Relaxed structures from a DFT study of these cases:
- a 2-atom Ir cluster on bare C54-TiSi2(001)
- a single Ir adatom on bare C54-TiSi2(001)
- a 3-atom Ir cluster on bare C54-TiSi2(001)

They can include metastable forms and reference structures, such as a clean host or a free molecule. Learned potentials proposed many of the starting structures, and made any amorphous part.

A slab (IrSi64Ti32), relaxed in r2SCAN+rVV10 with the first 48 atoms held:
97
Lattice="12.5473 0 0 -1.763 12.492 0 0 0 25" pbc="T T F"
Si 4.962 0.254 2
Ti 2.242 0.781 2
Si 12.07 1.307 2
Si 9.447 1.816 2
Ti 6.727 2.342 2
Si 4.008 2.869 2
Si 1.384 3.377 2
Ti 11.212 3.904 2
Si 8.493 4.43 2
Si 5.869 4.938 2
Ti 3.15 5.465 2
Si 0.43 5.992 2
Si 10.354 6.5 2
Ti 7.634 7.027 2
Si 4.915 7.553 2
Si 2.292 8.062 2
Ti -0.428 8.588 2
Si 9.4 9.115 2
Si 6.776 9.623 2
Ti 4.057 10.15 2
Si 1.338 10.676 2
Si -1.286 11.184 2
Ti 8.542 11.711 2
Si 5.822 12.238 2
Ti 0 0 4.127
Si 9.828 0.527 4.127
Si 7.204 1.035 4.127
Ti 4.485 1.562 4.127
Si 1.765 2.088 4.127
Si 11.689 2.596 4.127
Ti 8.97 3.123 4.127
Si 6.25 3.65 4.127
Si 3.627 4.158 4.127
Ti 0.907 4.684 4.127
Si 10.735 5.211 4.127
Si 8.111 5.719 4.127
Ti 5.392 6.246 4.127
Si 2.673 6.773 4.127
Si 0.049 7.281 4.127
Ti 9.877 7.807 4.127
Si 7.158 8.334 4.127
Si 4.534 8.842 4.127
Ti 1.814 9.369 4.127
Si -0.905 9.896 4.127
Si 9.019 10.404 4.127
Ti 6.299 10.93 4.127
Si 3.58 11.457 4.127
Si 0.956 11.965 4.127
Si 3.671 0.503 6.245
Si 8.062 2.065 6.245
Ti 11.641 6.259 6.236
Ti 3.583 7.832 6.238
Si 9.824 11.41 6.247
Ti 4.547 12.485 6.233
Ti 10.793 1.556 6.342
Si 5.441 2.539 6.347
Si -0.033 3.72 6.339
Si 9.86 4.188 6.254
Ti 7.14 4.707 6.34
Si 1.839 5.751 6.259
Si 8.906 6.803 6.267
Si 6.288 7.348 6.271
Si 0.841 8.393 6.287
Si 10.81 8.807 6.265
Ti 8.083 9.363 6.252
Si 5.358 9.94 6.277
Si 2.772 10.366 6.263
Ti 0.023 10.914 6.278
Si 7.241 11.939 6.254
Si 0.943 0.977 6.36
Ti 2.697 3.129 6.418
Si 4.424 5.262 6.357
Ti 8.739 0.803 8.346
Si 11.513 0.031 8.404
Si 2.813 1.219 8.352
Ti 0.381 2.287 8.428
Si 10.267 3.09 8.364
Si 7.724 3.15 8.375
Ti 5.14 3.964 8.428
Si 1.73 4.65 8.411
Ti 9.258 5.465 8.381
Si 6.547 6.258 8.413
Ti 1.257 7.102 8.387
Si 11.109 7.478 8.392
Si 8.458 8.002 8.393
Ti 5.78 8.719 8.408
Si 3.052 9.056 8.397
Ti 10.236 9.987 8.412
Si 7.65 10.726 8.37
Si 5.173 11.398 8.446
Ti 2.468 11.638 8.406
Si 5.934 1.197 8.493
Si -0.648 5.141 8.534
Si 3.948 6.641 8.478
Si 0.523 9.636 8.479
Ir -0.444 11.883 8.54
Si 2.912 3.141 9.589

A slab (IrSi64Ti32), relaxed in r2SCAN+rVV10 with the first 48 atoms held:
97
Lattice="12.5473 0 0 -1.763 12.492 0 0 0 25" pbc="T T F"
Si 4.962 0.254 2
Ti 2.242 0.781 2
Si 12.07 1.307 2
Si 9.447 1.816 2
Ti 6.727 2.342 2
Si 4.008 2.869 2
Si 1.384 3.377 2
Ti 11.212 3.904 2
Si 8.493 4.43 2
Si 5.869 4.938 2
Ti 3.15 5.465 2
Si 0.43 5.992 2
Si 10.354 6.5 2
Ti 7.634 7.027 2
Si 4.915 7.553 2
Si 2.292 8.062 2
Ti -0.428 8.588 2
Si 9.4 9.115 2
Si 6.776 9.623 2
Ti 4.057 10.15 2
Si 1.338 10.676 2
Si -1.286 11.184 2
Ti 8.542 11.711 2
Si 5.822 12.238 2
Ti 0 0 4.127
Si 9.828 0.527 4.127
Si 7.204 1.035 4.127
Ti 4.485 1.562 4.127
Si 1.765 2.088 4.127
Si 11.689 2.596 4.127
Ti 8.97 3.123 4.127
Si 6.25 3.65 4.127
Si 3.627 4.158 4.127
Ti 0.907 4.684 4.127
Si 10.735 5.211 4.127
Si 8.111 5.719 4.127
Ti 5.392 6.246 4.127
Si 2.673 6.773 4.127
Si 0.049 7.281 4.127
Ti 9.877 7.807 4.127
Si 7.158 8.334 4.127
Si 4.534 8.842 4.127
Ti 1.814 9.369 4.127
Si -0.905 9.896 4.127
Si 9.019 10.404 4.127
Ti 6.299 10.93 4.127
Si 3.58 11.457 4.127
Si 0.956 11.965 4.127
Si 0.908 1.075 6.236
Ti 2.67 3.133 6.225
Ti 7.185 4.705 6.242
Ti 3.617 7.771 6.227
Ti 10.715 1.583 6.34
Si 7.985 2.161 6.333
Si 5.362 2.644 6.261
Si -0.051 3.685 6.254
Si 9.866 4.216 6.266
Si 4.431 5.239 6.274
Si 1.859 5.673 6.271
Ti 11.661 6.236 6.261
Si 8.936 6.838 6.291
Si 6.369 7.239 6.258
Si 0.936 8.248 6.265
Si 10.859 8.791 6.263
Ti 8.099 9.359 6.261
Si 5.277 9.87 6.254
Ti 0.076 10.904 6.323
Si 9.941 11.45 6.271
Si 7.194 11.938 6.338
Si 3.528 0.588 6.353
Si 2.765 10.339 6.369
Ti 4.49 12.48 6.436
Ti 0.246 2.335 8.338
Si 1.221 0.001 8.385
Ti 8.557 0.803 8.416
Si 5.973 1.767 8.446
Si 10.121 3.099 8.395
Ti 4.762 3.959 8.415
Si 2.071 4.253 8.422
Si -0.441 4.908 8.398
Ti 9.375 5.587 8.374
Si 6.607 5.887 8.436
Si 4.139 6.598 8.43
Ti 1.438 6.886 8.42
Si 11.315 7.594 8.385
Ti 5.978 8.471 8.383
Si 0.705 9.325 8.422
Ti 10.709 10.188 8.398
Si 5.653 10.934 8.379
Ti 1.994 11.64 8.438
Si 9.424 12.482 8.403
Si 2.995 1.937 8.487
Si 7.599 3.584 8.531
Si 8.844 8.21 8.485
Si 3.301 8.958 8.487
Ir 7.979 10.507 8.458
Si 4.276 12.312 9.574

A slab (IrSi64Ti32), relaxed in RPBE with the first 48 atoms held:
97
Lattice="12.5473 0 0 -1.763 12.492 0 0 0 25" pbc="T T F"
Si 4.962 0.254 2
Ti 2.242 0.781 2
Si 12.07 1.307 2
Si 9.447 1.816 2
Ti 6.727 2.342 2
Si 4.008 2.869 2
Si 1.384 3.377 2
Ti 11.212 3.904 2
Si 8.493 4.43 2
Si 5.869 4.938 2
Ti 3.15 5.465 2
Si 0.43 5.992 2
Si 10.354 6.5 2
Ti 7.634 7.027 2
Si 4.915 7.553 2
Si 2.292 8.062 2
Ti -0.428 8.588 2
Si 9.4 9.115 2
Si 6.776 9.623 2
Ti 4.057 10.15 2
Si 1.338 10.676 2
Si -1.286 11.184 2
Ti 8.542 11.711 2
Si 5.822 12.238 2
Ti 0 0 4.127
Si 9.828 0.527 4.127
Si 7.204 1.035 4.127
Ti 4.485 1.562 4.127
Si 1.765 2.088 4.127
Si 11.689 2.596 4.127
Ti 8.97 3.123 4.127
Si 6.25 3.65 4.127
Si 3.627 4.158 4.127
Ti 0.907 4.684 4.127
Si 10.735 5.211 4.127
Si 8.111 5.719 4.127
Ti 5.392 6.246 4.127
Si 2.673 6.773 4.127
Si 0.049 7.281 4.127
Ti 9.877 7.807 4.127
Si 7.158 8.334 4.127
Si 4.534 8.842 4.127
Ti 1.814 9.369 4.127
Si -0.905 9.896 4.127
Si 9.019 10.404 4.127
Ti 6.299 10.93 4.127
Si 3.58 11.457 4.127
Si 0.956 11.965 4.127
Si 3.651 0.512 6.277
Si 8.048 2.075 6.294
Si 9.873 4.182 6.3
Si 1.826 5.761 6.285
Ti 11.644 6.262 6.27
Si 8.912 6.8 6.315
Si 6.308 7.319 6.314
Ti 3.594 7.823 6.27
Si 0.847 8.394 6.322
Si 10.808 8.815 6.305
Ti 8.081 9.359 6.28
Si 5.36 9.918 6.322
Si 2.776 10.366 6.291
Ti 0.025 10.924 6.308
Si 9.817 11.428 6.288
Si 7.245 11.933 6.304
Ti 4.549 12.482 6.273
Si 0.938 0.983 6.403
Ti 10.777 1.557 6.368
Si 5.428 2.551 6.366
Ti 2.702 3.127 6.436
Si -0.029 3.713 6.385
Ti 7.146 4.695 6.362
Si 4.431 5.254 6.384
Ti 8.679 0.785 8.433
Si 10.28 3.058 8.439
Si 7.692 3.194 8.447
Si 3.089 9.07 8.444
Si 11.498 0.078 8.479
Si 5.842 1.221 8.511
Si 2.95 1.332 8.454
Ti 0.435 2.303 8.523
Ti 5.009 3.909 8.523
Si 1.96 4.69 8.48
Ti 9.303 5.474 8.474
Si 6.559 6.162 8.475
Si 3.957 6.615 8.531
Ti 1.28 7.111 8.456
Si 11.133 7.495 8.455
Si 8.461 8.045 8.473
Ti 5.8 8.666 8.498
Si 0.488 9.639 8.541
Ti 10.274 10.034 8.482
Si 7.657 10.674 8.465
Si 5.119 11.314 8.481
Ti 2.405 11.631 8.459
Si -0.547 5.118 8.563
Ir -0.403 11.975 8.613
Si 2.814 3.131 9.911

A slab (IrSi64Ti32), relaxed in PBEsol with the first 48 atoms held:
97
Lattice="12.5473 0 0 -1.763 12.492 0 0 0 25" pbc="T T F"
Si 4.962 0.254 2
Ti 2.242 0.781 2
Si 12.07 1.307 2
Si 9.447 1.816 2
Ti 6.727 2.342 2
Si 4.008 2.869 2
Si 1.384 3.377 2
Ti 11.212 3.904 2
Si 8.493 4.43 2
Si 5.869 4.938 2
Ti 3.15 5.465 2
Si 0.43 5.992 2
Si 10.354 6.5 2
Ti 7.634 7.027 2
Si 4.915 7.553 2
Si 2.292 8.062 2
Ti -0.428 8.588 2
Si 9.4 9.115 2
Si 6.776 9.623 2
Ti 4.057 10.15 2
Si 1.338 10.676 2
Si -1.286 11.184 2
Ti 8.542 11.711 2
Si 5.822 12.238 2
Ti 0 0 4.127
Si 9.828 0.527 4.127
Si 7.204 1.035 4.127
Ti 4.485 1.562 4.127
Si 1.765 2.088 4.127
Si 11.689 2.596 4.127
Ti 8.97 3.123 4.127
Si 6.25 3.65 4.127
Si 3.627 4.158 4.127
Ti 0.907 4.684 4.127
Si 10.735 5.211 4.127
Si 8.111 5.719 4.127
Ti 5.392 6.246 4.127
Si 2.673 6.773 4.127
Si 0.049 7.281 4.127
Ti 9.877 7.807 4.127
Si 7.158 8.334 4.127
Si 4.534 8.842 4.127
Ti 1.814 9.369 4.127
Si -0.905 9.896 4.127
Si 9.019 10.404 4.127
Ti 6.299 10.93 4.127
Si 3.58 11.457 4.127
Si 0.956 11.965 4.127
Si 3.681 0.514 6.234
Si 8.061 2.064 6.246
Si 1.826 5.764 6.248
Ti 11.646 6.263 6.232
Ti 3.593 7.828 6.235
Si 9.825 11.431 6.249
Ti 4.548 12.481 6.246
Ti 10.774 1.554 6.329
Si 5.419 2.565 6.316
Si -0.021 3.711 6.331
Si 9.863 4.178 6.255
Ti 7.15 4.695 6.323
Si 4.441 5.251 6.334
Si 8.93 6.788 6.266
Si 6.297 7.324 6.262
Si 0.859 8.392 6.276
Si 10.801 8.815 6.262
Ti 8.087 9.357 6.253
Si 5.372 9.91 6.274
Si 2.76 10.367 6.252
Ti 0.024 10.921 6.266
Si 7.229 11.942 6.254
Si 0.911 0.982 6.35
Ti 2.693 3.135 6.413
Si 2.853 1.273 8.346
Si 11.479 0.095 8.399
Ti 8.632 0.774 8.35
Si 5.764 1.253 8.412
Ti 0.435 2.308 8.421
Si 10.264 3.029 8.353
Si 7.692 3.181 8.358
Ti 5.083 3.954 8.424
Si 1.84 4.69 8.412
Ti 9.318 5.458 8.385
Si 6.6 6.182 8.379
Si 3.964 6.603 8.441
Ti 1.293 7.127 8.375
Si 11.142 7.508 8.376
Si 8.504 7.998 8.379
Ti 5.837 8.652 8.41
Si 3.125 9.102 8.362
Ti 10.247 10.034 8.393
Si 7.655 10.723 8.362
Si 5.095 11.236 8.373
Ti 2.369 11.632 8.37
Si -0.584 5.115 8.487
Si 0.451 9.638 8.457
Ir -0.454 11.951 8.508
Si 2.907 3.15 9.66

A slab (Ir2Si64Ti32), relaxed in r2SCAN+rVV10 with the first 48 atoms held:
98
Lattice="12.5473 0 0 -1.763 12.492 0 0 0 25" pbc="T T F"
Si 4.962 0.254 2
Ti 2.242 0.781 2
Si 12.07 1.307 2
Si 9.447 1.816 2
Ti 6.727 2.342 2
Si 4.008 2.869 2
Si 1.384 3.377 2
Ti 11.212 3.904 2
Si 8.493 4.43 2
Si 5.869 4.938 2
Ti 3.15 5.465 2
Si 0.43 5.992 2
Si 10.354 6.5 2
Ti 7.634 7.027 2
Si 4.915 7.553 2
Si 2.292 8.062 2
Ti -0.428 8.588 2
Si 9.4 9.115 2
Si 6.776 9.623 2
Ti 4.057 10.15 2
Si 1.338 10.676 2
Si -1.286 11.184 2
Ti 8.542 11.711 2
Si 5.822 12.238 2
Ti 0 0 4.127
Si 9.828 0.527 4.127
Si 7.204 1.035 4.127
Ti 4.485 1.562 4.127
Si 1.765 2.088 4.127
Si 11.689 2.596 4.127
Ti 8.97 3.123 4.127
Si 6.25 3.65 4.127
Si 3.627 4.158 4.127
Ti 0.907 4.684 4.127
Si 10.735 5.211 4.127
Si 8.111 5.719 4.127
Ti 5.392 6.246 4.127
Si 2.673 6.773 4.127
Si 0.049 7.281 4.127
Ti 9.877 7.807 4.127
Si 7.158 8.334 4.127
Si 4.534 8.842 4.127
Ti 1.814 9.369 4.127
Si -0.905 9.896 4.127
Si 9.019 10.404 4.127
Ti 6.299 10.93 4.127
Si 3.58 11.457 4.127
Si 0.956 11.965 4.127
Si 8.145 1.901 6.222
Si 5.296 2.679 6.247
Si 0.106 3.521 6.21
Si 6.287 7.323 6.225
Ti 3.567 7.84 6.228
Ti 8.082 9.376 6.198
Si 5.364 9.917 6.227
Ti 0.047 10.93 6.202
Si 3.601 0.502 6.277
Si 0.946 0.965 6.301
Si 9.796 4.272 6.258
Ti 7.148 4.724 6.331
Si 4.367 5.304 6.315
Si 1.855 5.764 6.304
Ti 11.659 6.242 6.293
Si 8.951 6.821 6.304
Si 0.856 8.324 6.251
Si 2.772 10.361 6.27
Si 9.858 11.436 6.261
Si 7.253 11.926 6.308
Ti 6.276 0.029 6.359
Ti 10.762 1.557 6.391
Ti 2.705 3.133 6.43
Si 10.819 8.785 6.358
Ir 11.341 4.01 8.101
Si 6.587 2.222 8.202
Ir 8.761 3.119 8.159
Si 6.592 6.221 8.314
Si 0.229 9.519 8.276
Si 3.152 1.425 8.449
Ti 4.98 4.086 8.4
Si 1.059 4.782 8.415
Si 8.566 8.144 8.386
Ti 5.907 8.631 8.356
Si 3.324 9.1 8.443
Ti 10.295 10.104 8.443
Si 7.681 10.542 8.381
Si 4.959 10.96 8.36
Ti 2.162 11.52 8.382
Si -0.449 12.114 8.396
Si 11.306 0.043 8.454
Ti 0.569 2.178 8.488
Ti 9.262 5.654 8.518
Si 4.094 6.71 8.507
Ti 1.473 7.262 8.469
Ti 8.472 0.476 8.589
Si -0.824 6.306 8.95
Si 10.541 2.058 9.313
Si 5.858 0.355 9.353
Si 2.723 3.462 9.409

A slab (Ir2Si64Ti32), relaxed in RPBE with the first 48 atoms held:
98
Lattice="12.5473 0 0 -1.763 12.492 0 0 0 25" pbc="T T F"
Si 4.962 0.254 2
Ti 2.242 0.781 2
Si 12.07 1.307 2
Si 9.447 1.816 2
Ti 6.727 2.342 2
Si 4.008 2.869 2
Si 1.384 3.377 2
Ti 11.212 3.904 2
Si 8.493 4.43 2
Si 5.869 4.938 2
Ti 3.15 5.465 2
Si 0.43 5.992 2
Si 10.354 6.5 2
Ti 7.634 7.027 2
Si 4.915 7.553 2
Si 2.292 8.062 2
Ti -0.428 8.588 2
Si 9.4 9.115 2
Si 6.776 9.623 2
Ti 4.057 10.15 2
Si 1.338 10.676 2
Si -1.286 11.184 2
Ti 8.542 11.711 2
Si 5.822 12.238 2
Ti 0 0 4.127
Si 9.828 0.527 4.127
Si 7.204 1.035 4.127
Ti 4.485 1.562 4.127
Si 1.765 2.088 4.127
Si 11.689 2.596 4.127
Ti 8.97 3.123 4.127
Si 6.25 3.65 4.127
Si 3.627 4.158 4.127
Ti 0.907 4.684 4.127
Si 10.735 5.211 4.127
Si 8.111 5.719 4.127
Ti 5.392 6.246 4.127
Si 2.673 6.773 4.127
Si 0.049 7.281 4.127
Ti 9.877 7.807 4.127
Si 7.158 8.334 4.127
Si 4.534 8.842 4.127
Ti 1.814 9.369 4.127
Si -0.905 9.896 4.127
Si 9.019 10.404 4.127
Ti 6.299 10.93 4.127
Si 3.58 11.457 4.127
Si 0.956 11.965 4.127
Ti 8.081 9.374 6.232
Ti 0.046 10.93 6.238
Si 3.584 0.514 6.315
Si 0.953 0.973 6.342
Si 8.146 1.921 6.264
Si 5.309 2.654 6.277
Si 0.089 3.525 6.251
Si 9.791 4.248 6.308
Ti 7.156 4.713 6.346
Si 1.855 5.769 6.34
Ti 11.659 6.241 6.333
Si 8.945 6.818 6.333
Si 6.297 7.311 6.262
Ti 3.574 7.835 6.262
Si 0.847 8.336 6.305
Si 5.369 9.911 6.267
Si 2.762 10.372 6.307
Si 9.857 11.437 6.302
Ti 6.276 0.029 6.395
Ti 10.76 1.555 6.441
Si 4.38 5.288 6.355
Si 10.823 8.78 6.368
Si 7.252 11.928 6.36
Ti 2.703 3.15 6.46
Ir 11.335 4.011 8.185
Si 6.558 2.133 8.269
Ir 8.722 3.119 8.27
Si 6.583 6.183 8.372
Ti 5.89 8.607 8.43
Si 0.336 9.603 8.397
Si 4.979 10.966 8.426
Si 11.338 0.029 8.533
Si 3.367 1.551 8.502
Ti 5.017 4.049 8.47
Si 1.053 4.806 8.483
Si 4.066 6.63 8.545
Si 8.548 8.148 8.455
Si 3.293 9.131 8.462
Ti 10.334 10.065 8.496
Si 7.7 10.526 8.467
Ti 2.19 11.565 8.464
Si -0.413 12.113 8.473
Ti 0.629 2.178 8.578
Ti 9.256 5.677 8.593
Ti 1.473 7.281 8.555
Ti 8.492 0.462 8.707
Si -0.854 6.375 9.012
Si 10.553 2.058 9.429
Si 2.741 3.524 9.539
Si 5.908 0.311 9.588

A slab (Ir2Si64Ti32), relaxed in PBEsol with the first 48 atoms held:
98
Lattice="12.5473 0 0 -1.763 12.492 0 0 0 25" pbc="T T F"
Si 4.962 0.254 2
Ti 2.242 0.781 2
Si 12.07 1.307 2
Si 9.447 1.816 2
Ti 6.727 2.342 2
Si 4.008 2.869 2
Si 1.384 3.377 2
Ti 11.212 3.904 2
Si 8.493 4.43 2
Si 5.869 4.938 2
Ti 3.15 5.465 2
Si 0.43 5.992 2
Si 10.354 6.5 2
Ti 7.634 7.027 2
Si 4.915 7.553 2
Si 2.292 8.062 2
Ti -0.428 8.588 2
Si 9.4 9.115 2
Si 6.776 9.623 2
Ti 4.057 10.15 2
Si 1.338 10.676 2
Si -1.286 11.184 2
Ti 8.542 11.711 2
Si 5.822 12.238 2
Ti 0 0 4.127
Si 9.828 0.527 4.127
Si 7.204 1.035 4.127
Ti 4.485 1.562 4.127
Si 1.765 2.088 4.127
Si 11.689 2.596 4.127
Ti 8.97 3.123 4.127
Si 6.25 3.65 4.127
Si 3.627 4.158 4.127
Ti 0.907 4.684 4.127
Si 10.735 5.211 4.127
Si 8.111 5.719 4.127
Ti 5.392 6.246 4.127
Si 2.673 6.773 4.127
Si 0.049 7.281 4.127
Ti 9.877 7.807 4.127
Si 7.158 8.334 4.127
Si 4.534 8.842 4.127
Ti 1.814 9.369 4.127
Si -0.905 9.896 4.127
Si 9.019 10.404 4.127
Ti 6.299 10.93 4.127
Si 3.58 11.457 4.127
Si 0.956 11.965 4.127
Si 8.164 1.898 6.214
Si 5.297 2.647 6.231
Si 0.091 3.545 6.213
Si 6.289 7.308 6.219
Si 0.911 8.302 6.217
Ti 8.084 9.372 6.198
Si 5.376 9.91 6.224
Ti 0.036 10.935 6.22
Si 3.583 0.515 6.267
Si 0.929 0.992 6.284
Si 9.793 4.268 6.253
Ti 7.168 4.705 6.322
Si 4.406 5.255 6.286
Si 1.855 5.75 6.305
Ti 11.659 6.242 6.28
Si 8.938 6.825 6.29
Ti 3.584 7.826 6.255
Si 2.73 10.389 6.254
Si 9.864 11.444 6.256
Si 7.245 11.913 6.31
Ti 6.279 0.022 6.361
Ti 10.75 1.576 6.399
Ti 2.703 3.139 6.404
Si 10.791 8.793 6.353
Ir 11.312 4.047 8.106
Si 6.601 2.154 8.163
Ir 8.736 3.136 8.171
Si 0.165 9.381 8.213
Si 6.592 6.19 8.302
Ti 5.82 8.577 8.331
Si 11.335 0.073 8.44
Si 3.365 1.549 8.431
Ti 5.04 4.027 8.378
Si 0.962 4.863 8.448
Si 4.057 6.46 8.409
Si 8.515 8.164 8.406
Si 3.209 9.209 8.361
Ti 10.274 10.131 8.422
Si 7.641 10.491 8.412
Si 4.995 10.946 8.366
Ti 2.102 11.552 8.369
Si -0.47 12.195 8.363
Ti 0.633 2.231 8.458
Ti 9.265 5.68 8.5
Ti 1.514 7.26 8.455
Ti 8.493 0.465 8.581
Si -0.895 6.48 8.874
Si 5.825 0.333 9.339
Si 10.551 2.093 9.289
Si 2.757 3.595 9.272

A slab (Ir3Si64Ti32), relaxed in r2SCAN+rVV10 with the first 48 atoms held:
99
Lattice="12.5473 0 0 -1.763 12.492 0 0 0 25" pbc="T T F"
Si 4.962 0.254 2
Ti 2.242 0.781 2
Si 12.07 1.307 2
Si 9.447 1.816 2
Ti 6.727 2.342 2
Si 4.008 2.869 2
Si 1.384 3.377 2
Ti 11.212 3.904 2
Si 8.493 4.43 2
Si 5.869 4.938 2
Ti 3.15 5.465 2
Si 0.43 5.992 2
Si 10.354 6.5 2
Ti 7.634 7.027 2
Si 4.915 7.553 2
Si 2.292 8.062 2
Ti -0.428 8.588 2
Si 9.4 9.115 2
Si 6.776 9.623 2
Ti 4.057 10.15 2
Si 1.338 10.676 2
Si -1.286 11.184 2
Ti 8.542 11.711 2
Si 5.822 12.238 2
Ti 0 0 4.127
Si 9.828 0.527 4.127
Si 7.204 1.035 4.127
Ti 4.485 1.562 4.127
Si 1.765 2.088 4.127
Si 11.689 2.596 4.127
Ti 8.97 3.123 4.127
Si 6.25 3.65 4.127
Si 3.627 4.158 4.127
Ti 0.907 4.684 4.127
Si 10.735 5.211 4.127
Si 8.111 5.719 4.127
Ti 5.392 6.246 4.127
Si 2.673 6.773 4.127
Si 0.049 7.281 4.127
Ti 9.877 7.807 4.127
Si 7.158 8.334 4.127
Si 4.534 8.842 4.127
Ti 1.814 9.369 4.127
Si -0.905 9.896 4.127
Si 9.019 10.404 4.127
Ti 6.299 10.93 4.127
Si 3.58 11.457 4.127
Si 0.956 11.965 4.127
Si 8.177 1.837 6.202
Si 5.287 2.69 6.246
Si 0.101 3.504 6.211
Ti 3.57 7.858 6.221
Si 10.832 8.798 6.24
Ti 8.084 9.367 6.201
Si 5.371 9.929 6.212
Ti 0.059 10.912 6.2
Ti 6.266 0.042 6.341
Si 3.591 0.506 6.264
Si 0.964 0.945 6.299
Si 9.807 4.272 6.264
Si 4.381 5.324 6.297
Si 1.866 5.771 6.301
Ti 11.644 6.263 6.321
Si 8.94 6.829 6.313
Si 6.294 7.284 6.297
Si 0.84 8.337 6.29
Si 2.771 10.377 6.266
Si 9.885 11.401 6.259
Si 7.283 11.895 6.308
Ti 10.805 1.509 6.39
Ti 2.686 3.134 6.408
Ti 7.151 4.714 6.409
Ir 8.846 2.988 8.133
Ir 11.359 3.969 8.112
Si 6.593 2.218 8.207
Ti 5.872 8.743 8.341
Si 4.866 11.005 8.334
Si 3.192 1.488 8.422
Ti 4.811 4.073 8.395
Si 1.121 4.709 8.381
Si 3.227 9.155 8.393
Si 0.479 9.646 8.38
Ti 10.417 9.958 8.372
Si 7.805 10.533 8.428
Ti 2.215 11.612 8.379
Si -0.393 12.088 8.393
Ti 0.572 2.127 8.504
Ti 9.272 5.657 8.506
Si 4.103 6.812 8.534
Ti 1.463 7.221 8.475
Si 8.496 8.159 8.465
Si 9.595 12.423 8.459
Ti 8.491 0.415 8.591
Si 6.62 6.481 8.614
Si -0.758 6.19 8.988
Si 10.602 1.953 9.31
Ir 7.021 4.41 9.282
Si 5.92 0.387 9.436
Si 2.623 3.371 9.591

A slab (Ir3Si64Ti32), relaxed in RPBE with the first 48 atoms held:
99
Lattice="12.5473 0 0 -1.763 12.492 0 0 0 25" pbc="T T F"
Si 4.962 0.254 2
Ti 2.242 0.781 2
Si 12.07 1.307 2
Si 9.447 1.816 2
Ti 6.727 2.342 2
Si 4.008 2.869 2
Si 1.384 3.377 2
Ti 11.212 3.904 2
Si 8.493 4.43 2
Si 5.869 4.938 2
Ti 3.15 5.465 2
Si 0.43 5.992 2
Si 10.354 6.5 2
Ti 7.634 7.027 2
Si 4.915 7.553 2
Si 2.292 8.062 2
Ti -0.428 8.588 2
Si 9.4 9.115 2
Si 6.776 9.623 2
Ti 4.057 10.15 2
Si 1.338 10.676 2
Si -1.286 11.184 2
Ti 8.542 11.711 2
Si 5.822 12.238 2
Ti 0 0 4.127
Si 9.828 0.527 4.127
Si 7.204 1.035 4.127
Ti 4.485 1.562 4.127
Si 1.765 2.088 4.127
Si 11.689 2.596 4.127
Ti 8.97 3.123 4.127
Si 6.25 3.65 4.127
Si 3.627 4.158 4.127
Ti 0.907 4.684 4.127
Si 10.735 5.211 4.127
Si 8.111 5.719 4.127
Ti 5.392 6.246 4.127
Si 2.673 6.773 4.127
Si 0.049 7.281 4.127
Ti 9.877 7.807 4.127
Si 7.158 8.334 4.127
Si 4.534 8.842 4.127
Ti 1.814 9.369 4.127
Si -0.905 9.896 4.127
Si 9.019 10.404 4.127
Ti 6.299 10.93 4.127
Si 3.58 11.457 4.127
Si 0.956 11.965 4.127
Si 8.15 1.882 6.249
Si 0.094 3.507 6.247
Ti 8.088 9.36 6.238
Si 5.378 9.925 6.249
Ti 0.056 10.913 6.232
Si 3.571 0.513 6.303
Si 0.963 0.949 6.342
Si 5.308 2.674 6.293
Si 9.81 4.243 6.309
Si 4.39 5.32 6.336
Si 1.862 5.772 6.34
Si 8.942 6.818 6.348
Si 6.303 7.279 6.317
Ti 3.576 7.856 6.254
Si 0.844 8.34 6.329
Si 10.832 8.789 6.261
Si 2.766 10.386 6.303
Si 9.881 11.405 6.296
Ti 6.265 0.044 6.379
Ti 10.789 1.516 6.44
Ti 2.692 3.141 6.434
Ti 7.161 4.694 6.439
Ti 11.651 6.257 6.36
Si 7.271 11.903 6.351
Ir 8.832 2.985 8.245
Ir 11.37 3.97 8.188
Si 6.562 2.203 8.327
Ti 5.863 8.72 8.408
Si 3.213 9.159 8.449
Ti 10.422 9.922 8.428
Si 4.878 11.005 8.399
Si 3.362 1.577 8.478
Ti 4.792 4.068 8.483
Si 1.141 4.716 8.461
Si 8.486 8.144 8.533
Si 0.491 9.66 8.458
Si 7.8 10.516 8.507
Ti 2.219 11.63 8.454
Si -0.392 12.063 8.475
Si 9.602 12.405 8.531
Ti 0.617 2.11 8.598
Ti 9.271 5.652 8.591
Si 6.621 6.429 8.629
Si 4.096 6.756 8.562
Ti 1.466 7.233 8.554
Ti 8.496 0.413 8.681
Si -0.774 6.231 9.068
Si 10.627 1.953 9.43
Ir 7.003 4.391 9.477
Si 5.939 0.353 9.612
Si 2.618 3.373 9.749
